Relaxed surfaces of Zr6CN2 (P42/mnm)

Miller indices refer to the conventional cell with roughly a = 5.4 Å, c = 10.0 Å. A slab's termination, or an adsorbate's site, needn't be the most stable one. Unless it was free, the lattice is the bulk crystal's, which may come from another functional.

A (101) slab (6 C, 12 N and 36 Zr atoms), relaxed in r2SCAN:
54
Lattice="5.4414 0 0 0 11.3971 0 0 0 28.125" pbc="T T F"
Zr 1.621 2.076 7.633
Zr 1.1 7.774 7.633
Zr 4.262 4.284 7.764
Zr 3.9 9.983 7.764
N 2.74 0.323 7.902
N 5.422 6.021 7.902
C 2.77 3.159 9.127
C 5.392 8.858 9.127
Zr 1.51 5.089 9.215
Zr 1.211 10.788 9.215
Zr 4.114 1.286 9.294
Zr 4.048 6.985 9.294
Zr 1.244 2.334 10.786
Zr 1.476 8.032 10.786
N 0.043 0.384 10.89
Zr 3.923 4.154 10.95
N 2.678 6.082 10.89
Zr 4.239 9.852 10.95
N 0.023 3.278 12.449
Zr 1.193 5.213 12.363
N 2.697 8.977 12.449
Zr 1.528 10.912 12.363
Zr 4.269 1.34 12.543
Zr 3.894 7.039 12.543
Zr 1.556 2.483 13.976
Zr 1.165 8.181 13.976
C 2.721 0.503 14.062
Zr 4.277 4.221 14.149
C 0 6.201 14.062
Zr 3.885 9.92 14.149
Zr 1.548 5.364 15.582
Zr 1.173 11.062 15.582
N 2.744 3.426 15.676
N 5.418 9.125 15.676
Zr 3.914 1.491 15.762
Zr 4.248 7.189 15.762
N 5.398 0.622 17.234
Zr 1.202 2.55 17.175
N 2.764 6.32 17.234
Zr 1.519 8.249 17.175
Zr 3.965 4.37 17.339
Zr 4.197 10.069 17.339
Zr 1.394 5.418 18.831
Zr 1.327 11.116 18.831
Zr 4.231 1.615 18.91
Zr 3.931 7.313 18.91
C 0.05 3.545 18.998
C 2.671 9.243 18.998
N 2.701 0.683 20.223
N 0.02 6.382 20.223
Zr 1.541 2.42 20.361
Zr 1.179 8.118 20.361
Zr 4.342 4.628 20.492
Zr 3.82 10.327 20.492

A (110) slab (6 C, 12 N and 36 Zr atoms), relaxed in r2SCAN:
54
Lattice="7.6953 0 0 0 10.0143 0 0 0 25.8266" pbc="T T F"
Zr 0 0 7.696
Zr 0 3.323 7.658
Zr 0 6.691 7.658
C 3.848 0 9.033
Zr 2.308 1.699 9.037
Zr 5.387 1.699 9.037
Zr 2.318 5.007 9.048
Zr 5.378 5.007 9.048
Zr 2.308 8.316 9.037
Zr 5.387 8.316 9.037
N 0 1.661 9.088
N 3.848 3.348 9.063
C 0 5.007 9.076
N 3.848 6.666 9.063
N 0 8.353 9.088
Zr 0 0 10.643
Zr 0 3.309 10.645
Zr 0 6.705 10.645
Zr 3.848 0 11.356
Zr 3.848 3.313 11.367
Zr 3.848 6.702 11.367
C 0 0 12.913
Zr 1.571 1.69 12.913
N 3.848 1.655 12.913
Zr 6.124 1.69 12.913
N 0 3.34 12.913
Zr 1.565 5.007 12.913
C 3.848 5.007 12.913
Zr 6.13 5.007 12.913
N 0 6.674 12.913
Zr 1.571 8.324 12.913
Zr 6.124 8.324 12.913
N 3.848 8.359 12.913
Zr 3.848 0 14.47
Zr 3.848 3.313 14.46
Zr 3.848 6.702 14.46
Zr 0 0 15.184
Zr 0 3.309 15.182
Zr 0 6.705 15.182
N 0 1.661 16.738
N 0 8.353 16.738
C 3.848 0 16.794
Zr 2.308 1.699 16.789
Zr 5.387 1.699 16.789
N 3.848 3.348 16.763
C 0 5.007 16.751
Zr 2.318 5.007 16.778
Zr 5.378 5.007 16.778
N 3.848 6.666 16.763
Zr 2.308 8.316 16.789
Zr 5.387 8.316 16.789
Zr 0 0 18.13
Zr 0 3.323 18.168
Zr 0 6.691 18.168

A (210) slab (10 C, 20 N and 60 Zr atoms), relaxed in r2SCAN with the first 30 atoms held:
90
Lattice="10.0143 0 0 0 12.1673 0 0 0 26.4457" pbc="T T F"
C 0 9.734 11.15
N 3.341 9.734 11.15
N 6.673 9.734 11.15
Zr 0 5.591 11.411
Zr 3.314 5.589 11.419
Zr 6.701 5.589 11.419
Zr 1.694 11.219 11.645
Zr 5.007 11.212 11.643
Zr 8.321 11.219 11.645
N 1.666 1.217 12.367
C 5.007 1.217 12.367
N 8.348 1.217 12.367
Zr 1.694 3.382 13.089
Zr 5.007 3.389 13.091
Zr 8.321 3.382 13.089
Zr 0 9.01 13.323
Zr 3.314 9.012 13.315
Zr 6.701 9.012 13.315
C 0 4.867 13.584
N 3.341 4.867 13.584
N 6.673 4.867 13.584
Zr 0 0.724 13.845
Zr 3.314 0.722 13.852
Zr 6.701 0.722 13.852
Zr 5.007 6.345 14.076
Zr 1.694 6.352 14.079
Zr 8.321 6.352 14.079
N 1.666 8.517 14.8
C 5.007 8.517 14.8
N 8.348 8.517 14.8
Zr 5.007 1.223 8.008
N 1.691 11.106 8.05
N 8.324 11.106 8.05
Zr 1.663 0.964 8.297
Zr 8.351 0.964 8.297
C 0 2.436 8.597
N 3.354 2.447 8.557
N 6.66 2.447 8.557
Zr 0 6.646 8.623
Zr 3.31 6.726 8.61
Zr 6.704 6.726 8.61
Zr 0 10.176 8.838
Zr 3.351 10.402 9.027
Zr 6.663 10.402 9.027
Zr 1.702 3.921 9.141
Zr 8.312 3.921 9.141
Zr 5.007 3.951 9.193
C 5.007 12.025 9.563
N 1.664 6.103 9.911
C 5.007 6.121 9.892
N 8.35 6.103 9.911
Zr 3.363 1.654 10.814
Zr 6.651 1.654 10.814
Zr 1.69 8.23 10.755
Zr 5.007 8.222 10.768
Zr 8.324 8.23 10.755
Zr 0 1.762 10.901
Zr 1.691 10.663 15.647
Zr 5.007 10.677 15.641
Zr 8.323 10.663 15.647
Zr 0 4.242 15.798
Zr 3.311 4.251 15.798
Zr 6.704 4.251 15.798
N 3.337 0.005 16.006
N 6.677 0.005 16.006
C 0 12.16 15.999
Zr 3.315 7.947 16.247
Zr 6.7 7.947 16.247
Zr 0 7.957 16.258
Zr 5.007 1.546 16.449
Zr 1.686 1.551 16.453
Zr 8.328 1.551 16.453
N 1.669 3.714 17.297
C 5.007 3.724 17.316
N 8.346 3.714 17.297
Zr 1.69 5.919 18.088
Zr 5.007 5.929 18.087
Zr 8.325 5.919 18.088
Zr 0 11.819 18.174
Zr 3.357 11.797 18.175
Zr 6.657 11.797 18.175
N 3.357 7.522 18.539
N 6.658 7.522 18.539
Zr 3.325 3.143 18.611
Zr 6.69 3.143 18.611
Zr 0 3.178 18.582
C 0 7.517 18.571
Zr 1.693 8.937 18.733
Zr 5.007 8.935 18.681
Zr 8.321 8.937 18.733

A (001) slab (4 C, 8 N and 24 Zr atoms), relaxed in r2SCAN:
36
Lattice="5.4414 0 0 0 5.4414 0 0 0 33.4085" pbc="T T F"
Zr 4.187 1.255 7.614
Zr 1.255 4.187 7.614
N 2.721 2.721 7.711
C 0 0 9.062
Zr 1.601 1.601 9.248
Zr 3.84 3.84 9.248
Zr 4.333 1.108 10.86
N 2.721 2.721 10.903
Zr 1.108 4.333 10.86
N 0 0 12.535
Zr 1.608 1.608 12.512
Zr 3.833 3.833 12.512
Zr 4.342 1.1 14.2
C 2.721 2.721 14.198
Zr 1.1 4.342 14.2
N 0 0 15.867
Zr 1.614 1.614 15.892
Zr 3.828 3.828 15.892
Zr 4.334 1.107 17.517
N 2.721 2.721 17.542
Zr 1.107 4.334 17.517
C 0 0 19.211
Zr 1.621 1.621 19.209
Zr 3.82 3.82 19.209
Zr 4.329 1.113 20.896
N 2.721 2.721 20.874
Zr 1.113 4.329 20.896
N 0 0 22.505
Zr 1.613 1.613 22.549
Zr 3.829 3.829 22.549
Zr 4.322 1.119 24.16
Zr 1.119 4.322 24.16
C 2.721 2.721 24.346
N 0 0 25.698
Zr 1.466 1.466 25.794
Zr 3.975 3.975 25.794

A (103) slab (8 C, 16 N and 48 Zr atoms), relaxed in r2SCAN:
72
Lattice="5.4414 0 0 0 19.1511 0 0 0 25.2653" pbc="T T F"
Zr 3.792 0.084 7.822
Zr 4.411 3.258 7.765
Zr 3.735 6.444 7.796
Zr 4.37 9.66 7.822
Zr 3.751 12.834 7.765
Zr 4.427 16.02 7.796
C 0.033 5.19 8.319
C 2.688 14.765 8.319
N 2.738 1.974 8.372
N 2.706 8.381 8.372
N 5.424 11.55 8.372
N 0.015 17.956 8.372
Zr 1.019 0.713 9.137
Zr 1.702 10.289 9.137
Zr 1.748 3.89 9.164
Zr 0.984 7.141 9.162
Zr 0.972 13.466 9.164
Zr 1.737 16.717 9.162
Zr 3.813 1.887 10.433
Zr 4.395 5.075 10.428
Zr 3.78 8.252 10.423
Zr 4.349 11.462 10.433
Zr 3.767 14.65 10.428
Zr 4.383 17.828 10.423
C 0.05 0.586 11.224
N 2.718 3.782 11.209
N 0.023 6.964 11.206
C 2.671 10.161 11.224
N 0.003 13.357 11.209
N 2.697 16.539 11.206
Zr 1.673 5.641 12.003
Zr 1.042 8.833 12.039
Zr 1.048 15.217 12.003
Zr 1.678 18.409 12.039
Zr 1.083 2.471 12.055
Zr 1.637 12.047 12.055
Zr 3.804 3.663 13.211
Zr 4.399 6.876 13.226
Zr 4.358 13.238 13.211
Zr 3.763 16.452 13.226
Zr 4.394 0.493 13.262
Zr 3.768 10.069 13.262
C 2.771 5.549 14.042
C 5.391 15.124 14.042
N 5.439 2.352 14.056
N 5.418 8.746 14.059
N 2.723 11.928 14.056
N 2.744 18.321 14.059
Zr 1.675 1.059 14.837
Zr 1.093 4.247 14.833
Zr 1.662 7.458 14.842
Zr 1.046 10.635 14.837
Zr 1.628 13.823 14.833
Zr 1.059 17.033 14.842
Zr 4.469 2.244 16.101
Zr 3.74 5.421 16.129
Zr 4.457 8.569 16.103
Zr 3.693 11.819 16.101
Zr 4.422 14.996 16.129
Zr 3.705 18.144 16.103
C 2.753 0.945 16.947
N 0.018 4.16 16.893
N 2.735 7.329 16.893
C 5.409 10.52 16.947
N 2.703 13.735 16.893
N 5.427 16.904 16.893
Zr 1.072 6.05 17.443
Zr 1.649 15.626 17.443
Zr 1.69 2.876 17.5
Zr 1.707 9.266 17.469
Zr 1.03 12.451 17.5
Zr 1.014 18.841 17.469

A (113) slab (10 C, 20 N and 60 Zr atoms), relaxed in r2SCAN with the first 25 atoms held:
90
Lattice="7.6953 0 0 3.8476 15.2815 0 0 0 27.6114" pbc="T T F"
Zr 7.695 4.833 11.524
Zr 7.695 15.043 11.537
C 3.848 3.656 12.545
N 7.695 8.752 12.547
N 3.848 13.842 12.543
Zr 7.695 2.48 13.566
Zr 3.848 7.551 13.553
Zr 7.695 12.677 13.59
N 7.695 4.748 13.804
Zr 2.282 4.766 13.824
Zr 5.413 4.766 13.824
C 3.848 9.844 13.806
Zr 6.138 9.844 13.806
Zr 9.253 9.844 13.806
Zr 5.413 14.922 13.787
N 7.695 14.94 13.808
Zr 9.977 14.922 13.787
Zr 3.848 1.927 14.046
Zr 7.695 7.01 14.022
Zr 3.848 12.136 14.059
C 7.695 0.75 15.066
N 3.848 5.846 15.069
N 7.695 10.936 15.064
Zr 7.695 4.645 16.074
Zr 7.695 14.855 16.087
N 7.695 4.428 7.994
C 7.695 0.272 8.647
Zr 7.695 8.357 8.632
Zr 3.848 13.344 8.604
Zr 3.848 3.215 8.688
N 3.848 5.457 8.669
N 7.695 10.535 8.683
Zr 1.585 5.48 8.792
Zr 6.11 5.48 8.792
Zr 2.244 0.374 8.862
Zr 5.451 0.374 8.862
Zr 5.47 10.577 8.922
Zr 9.921 10.577 8.922
Zr 7.695 2.579 8.971
Zr 3.848 7.719 9.038
Zr 7.695 12.763 9.04
N 3.848 1.46 10.023
C 7.695 6.573 10
N 3.848 11.644 10.035
Zr 7.695 0.279 11.064
Zr 3.848 5.365 11.058
Zr 7.695 10.457 11.081
Zr 2.274 2.546 11.234
Zr 5.421 2.546 11.234
N 7.695 2.594 11.239
N 3.848 7.663 11.266
Zr 6.123 7.675 11.272
Zr 9.268 7.675 11.272
Zr 5.406 12.739 11.272
Zr 9.985 12.739 11.272
C 7.695 12.772 11.304
Zr 3.848 9.918 11.504
Zr 3.848 9.767 16.081
Zr 2.286 6.924 16.334
Zr 5.409 6.924 16.334
C 7.695 6.931 16.321
N 3.848 1.816 16.366
Zr 1.573 1.86 16.372
Zr 6.122 1.86 16.372
N 3.848 12.015 16.396
Zr 6.123 12.012 16.353
Zr 9.267 12.012 16.353
Zr 3.848 4.115 16.535
Zr 7.695 9.24 16.533
Zr 3.848 14.328 16.561
N 7.695 2.955 17.577
N 3.848 8.016 17.562
C 7.695 13.141 17.623
Zr 3.848 1.841 18.639
Zr 7.695 6.876 18.578
Zr 1.601 4.05 18.727
Zr 6.095 4.05 18.727
Zr 5.447 9.077 18.719
Zr 9.943 9.077 18.719
Zr 3.848 12.004 18.673
Zr 6.116 14.251 18.823
Zr 9.275 14.251 18.823
Zr 7.695 1.223 18.92
N 7.695 9.141 18.911
N 3.848 14.302 18.949
C 3.848 4.146 18.955
Zr 3.848 6.3 19.038
Zr 7.695 11.337 18.982
N 3.848 0.004 19.643
C 3.848 10.112 19.649

A (211) slab (10 C, 20 N and 60 Zr atoms), relaxed in r2SCAN with the first 32 atoms held:
90
Lattice="11.3971 0 0 5.1958 11.0021 0 0 0 26.5455" pbc="T T F"
Zr 12.17 5.818 11.162
Zr 2.141 0.882 11.43
Zr 6.472 6.074 11.612
N 8.634 2.65 11.697
N 5.533 8.151 11.697
Zr 16.012 10.228 11.789
Zr 3.682 4.442 11.952
Zr 10.313 10.479 12.229
Zr 9.38 4.692 12.392
N 11.562 1.268 12.484
N 8.462 6.769 12.484
Zr 7.523 8.846 12.569
Zr 6.658 3.036 12.751
Zr 13.222 9.102 13.019
Zr 12.357 3.287 13.192
C 11.397 5.382 13.273
C 8.296 10.883 13.273
Zr 10.438 7.478 13.354
Zr 9.572 1.663 13.526
Zr 4.739 7.729 13.794
Zr 3.874 1.919 13.976
N 2.936 3.996 14.062
N 11.232 9.497 14.062
Zr 13.414 6.073 14.154
Zr 1.084 0.286 14.316
Zr 7.715 6.323 14.594
Zr 6.783 0.537 14.756
N 5.864 2.613 14.848
N 14.16 8.114 14.848
Zr 4.925 4.691 14.934
Zr 9.256 9.883 15.116
Zr 10.624 4.947 15.384
Zr 10.275 7.83 7.65
Zr 9.336 2.043 7.849
Zr 7.818 5.953 7.766
N 8.689 4.036 7.868
Zr 6.524 0.08 8.118
N 5.198 9.742 8.332
C 11.362 2.605 8.453
Zr 13.248 6.503 8.454
C 8.303 8.094 8.503
Zr 0.881 0.574 8.585
Zr 10.567 4.762 8.633
Zr 14.606 9.704 8.72
Zr 4.802 5.131 9.169
N 2.884 1.23 9.281
N 11.286 6.831 9.325
Zr 9.027 10.148 9.327
Zr 2.006 3.352 9.374
Zr 6.248 8.365 9.458
Zr 7.742 3.654 9.891
Zr 4.853 1.976 10.136
N 2.783 5.428 10.093
Zr 11.954 8.826 10.126
N 11.03 10.906 10.129
Zr 9.275 7.107 10.412
Zr 10.658 2.298 10.697
C 5.696 4.014 10.85
Zr 7.857 0.642 10.904
Zr 3.524 7.424 10.928
C 14.02 9.556 10.917
C 8.774 1.209 15.628
Zr 7.873 3.34 15.618
Zr 14.937 10.123 15.641
C 5.701 6.751 15.696
Zr 12.136 8.467 15.849
Zr 2.123 3.658 16.134
Zr 10.84 1.938 16.419
Zr 6.544 8.789 16.41
N 5.563 10.86 16.416
N 8.614 5.337 16.453
Zr 3.655 7.11 16.654
Zr 5.149 2.4 17.088
Zr 2.371 0.617 17.219
N 11.508 3.934 17.22
Zr 9.391 7.412 17.172
N 8.513 9.535 17.265
Zr 6.595 5.634 17.376
Zr 8.188 1.06 17.826
Zr 12.228 6.003 17.912
C 3.094 2.671 18.043
Zr 10.517 10.19 17.961
Zr 9.546 4.262 18.092
C 11.432 8.16 18.093
N 6.199 1.023 18.213
Zr 16.27 10.685 18.427
N 14.105 6.729 18.677
Zr 13.458 8.722 18.696
Zr 3.579 4.812 18.78
Zr 12.519 2.935 18.896

A (111) slab (6 C, 12 N and 36 Zr atoms), relaxed in r2SCAN with the first 21 atoms held:
54
Lattice="7.6953 0 0 3.8476 10.728 0 0 0 26.3211" pbc="T T F"
Zr 3.848 0.895 11.092
C 3.848 7.968 11.365
Zr 7.695 4.313 11.638
Zr 5.413 9.549 11.972
N 7.695 9.523 11.962
Zr 9.977 9.549 11.972
Zr 3.848 4.056 12.306
N 7.695 0.359 12.563
Zr 7.695 7.409 12.819
Zr 1.558 1.914 13.161
C 3.848 1.914 13.161
Zr 6.138 1.914 13.161
Zr 3.848 7.147 13.502
N 7.695 3.469 13.758
Zr 7.695 10.5 14.015
Zr 6.13 5.007 14.349
Zr 9.261 5.007 14.349
N 3.848 5.033 14.359
Zr 3.848 10.243 14.683
C 7.695 6.588 14.956
Zr 3.848 2.933 15.229
Zr 7.695 2.211 7.654
C 7.695 9.728 8.093
N 7.695 0.212 8.326
Zr 2.286 0.382 8.44
Zr 5.409 0.382 8.44
Zr 7.695 5.433 8.849
N 3.848 1.841 8.993
Zr 3.848 8.93 9.334
C 7.695 3.335 9.549
Zr 2.303 3.348 9.568
Zr 5.392 3.348 9.568
Zr 7.695 8.573 9.879
N 3.848 4.829 10.19
Zr 7.695 1.187 10.486
Zr 2.3 6.35 10.748
Zr 5.395 6.35 10.748
N 7.695 6.439 10.741
N 3.848 8.09 15.607
Zr 6.143 8.199 15.592
Zr 9.247 8.199 15.592
Zr 7.695 2.629 15.825
N 7.695 9.73 16.136
Zr 3.848 5.941 16.386
Zr 2.309 0.518 16.753
Zr 5.386 0.518 16.753
C 7.695 0.472 16.771
Zr 7.695 5.653 16.983
N 3.848 2.029 17.345
Zr 3.848 9.113 17.484
Zr 2.248 3.479 17.786
Zr 5.447 3.479 17.786
N 7.695 3.669 17.952
Zr 7.695 1.652 18.627

A (210) slab (20 C, 40 N and 120 Zr atoms), relaxed in r2SCAN with the first 66 atoms held:
180
Lattice="12.1673 0 0 0 20.0285 0 0 0 27.1673" pbc="T T F"
Zr 5.591 0 11.411
Zr 5.589 3.314 11.419
Zr 5.589 6.701 11.419
Zr 5.591 10.014 11.411
Zr 5.589 13.328 11.419
Zr 5.589 16.715 11.419
Zr 11.219 1.694 11.645
Zr 11.212 5.007 11.643
Zr 11.219 8.321 11.645
Zr 11.219 11.708 11.645
Zr 11.212 15.021 11.643
Zr 11.219 18.335 11.645
N 1.217 1.666 12.367
C 1.217 5.007 12.367
N 1.217 8.348 12.367
N 1.217 11.68 12.367
C 1.217 15.021 12.367
N 1.217 18.362 12.367
Zr 3.382 1.694 13.089
Zr 3.389 5.007 13.091
Zr 3.382 8.321 13.089
Zr 3.382 11.708 13.089
Zr 3.389 15.021 13.091
Zr 3.382 18.335 13.089
Zr 9.01 0 13.323
Zr 9.012 3.314 13.315
Zr 9.012 6.701 13.315
Zr 9.01 10.014 13.323
Zr 9.012 13.328 13.315
Zr 9.012 16.715 13.315
C 4.867 0 13.584
N 4.867 3.341 13.584
N 4.867 6.673 13.584
C 4.867 10.014 13.584
N 4.867 13.355 13.584
N 4.867 16.688 13.584
Zr 0.724 0 13.845
Zr 0.724 10.014 13.845
Zr 0.722 3.314 13.852
Zr 0.722 6.701 13.852
Zr 0.722 13.328 13.852
Zr 0.722 16.715 13.852
Zr 6.352 1.694 14.079
Zr 6.345 5.007 14.076
Zr 6.352 8.321 14.079
Zr 6.352 11.708 14.079
Zr 6.345 15.021 14.076
Zr 6.352 18.335 14.079
N 8.517 1.666 14.8
C 8.517 5.007 14.8
N 8.517 8.348 14.8
N 8.517 11.68 14.8
C 8.517 15.021 14.8
N 8.517 18.362 14.8
Zr 10.682 1.694 15.522
Zr 10.689 5.007 15.525
Zr 10.682 8.321 15.522
Zr 10.682 11.708 15.522
Zr 10.689 15.021 15.525
Zr 10.682 18.335 15.522
Zr 4.145 3.314 15.748
Zr 4.145 6.701 15.748
Zr 4.145 13.328 15.748
Zr 4.145 16.715 15.748
Zr 4.143 0 15.756
Zr 4.143 10.014 15.756
Zr 1.223 15.021 8.002
N 11.083 11.672 8.057
N 11.083 18.371 8.057
Zr 0.938 11.643 8.299
Zr 0.938 18.399 8.299
Zr 0.894 1.73 8.429
Zr 0.894 8.284 8.429
Zr 0.841 5.007 8.509
N 2.434 13.356 8.543
N 2.434 16.687 8.543
Zr 6.621 0.009 8.612
C 2.364 0.07 8.594
Zr 6.662 3.324 8.584
Zr 6.662 6.69 8.584
C 2.364 9.944 8.594
Zr 6.621 10.005 8.612
Zr 6.703 13.322 8.607
Zr 6.703 16.721 8.607
N 2.302 3.359 8.666
N 2.302 6.656 8.666
Zr 10.14 10.051 8.92
Zr 10.14 19.991 8.92
Zr 10.204 3.414 9.029
Zr 10.204 6.6 9.029
Zr 10.408 13.361 9.045
Zr 10.408 16.682 9.045
Zr 3.882 1.715 9.138
Zr 3.848 5.007 9.138
Zr 3.882 8.3 9.138
Zr 3.9 11.701 9.134
Zr 3.9 18.341 9.134
Zr 3.946 15.021 9.184
C 12.029 15.021 9.565
N 6.094 1.671 9.899
C 6.068 5.007 9.867
N 6.094 8.343 9.899
N 6.089 11.673 9.909
C 6.115 15.021 9.893
N 6.089 18.37 9.909
Zr 8.242 1.687 10.72
Zr 8.228 5.007 10.736
Zr 8.242 8.327 10.72
Zr 8.229 11.701 10.743
Zr 8.229 18.342 10.743
Zr 1.645 13.38 10.799
Zr 8.222 15.021 10.76
Zr 1.645 16.663 10.799
Zr 1.774 3.311 10.932
Zr 1.774 6.703 10.932
Zr 1.765 10.024 10.906
Zr 1.765 20.019 10.906
C 9.767 -0.002 11.155
N 9.759 3.332 11.177
N 9.759 6.682 11.177
C 9.767 10.016 11.155
N 9.742 13.361 11.177
N 9.742 16.682 11.177
C 12.134 0.002 16.012
N 12.159 3.346 15.99
N 12.159 6.668 15.99
C 12.134 10.013 16.012
N 12.142 13.346 15.99
N 12.142 16.697 15.99
Zr 7.96 13.325 16.235
Zr 7.96 16.718 16.235
Zr 7.969 0.01 16.261
Zr 7.969 10.004 16.261
Zr 1.505 1.687 16.424
Zr 8.089 3.366 16.369
Zr 1.512 5.007 16.407
Zr 8.089 6.648 16.369
Zr 1.505 8.328 16.424
Zr 1.492 11.701 16.447
Zr 1.506 15.021 16.431
Zr 1.492 18.341 16.447
N 3.645 1.659 17.259
C 3.619 5.007 17.275
N 3.645 8.356 17.259
N 3.64 11.685 17.268
C 3.665 15.021 17.3
N 3.64 18.358 17.268
C 9.872 5.007 17.602
Zr 5.833 1.687 18.033
Zr 5.788 5.007 17.983
Zr 5.833 8.327 18.033
Zr 5.852 11.729 18.029
Zr 5.886 15.021 18.029
Zr 5.852 18.314 18.029
Zr 11.493 3.347 18.122
Zr 11.493 6.667 18.122
Zr 11.697 13.428 18.138
Zr 11.697 16.615 18.138
Zr 11.761 0.037 18.247
Zr 11.761 9.977 18.247
N 7.432 13.373 18.501
N 7.432 16.67 18.501
Zr 3.03 3.307 18.56
N 7.3 3.342 18.625
Zr 3.03 6.707 18.56
N 7.3 6.672 18.625
Zr 3.113 10.023 18.556
C 7.37 10.084 18.574
Zr 3.071 13.338 18.583
Zr 3.071 16.704 18.583
Zr 3.113 20.02 18.556
C 7.37 19.958 18.574
Zr 8.84 11.744 18.738
Zr 8.893 15.021 18.658
Zr 8.84 18.298 18.738
Zr 8.796 1.629 18.868
Zr 8.796 8.385 18.868
N 10.818 1.658 19.11
N 10.818 8.356 19.11
Zr 8.511 5.007 19.165
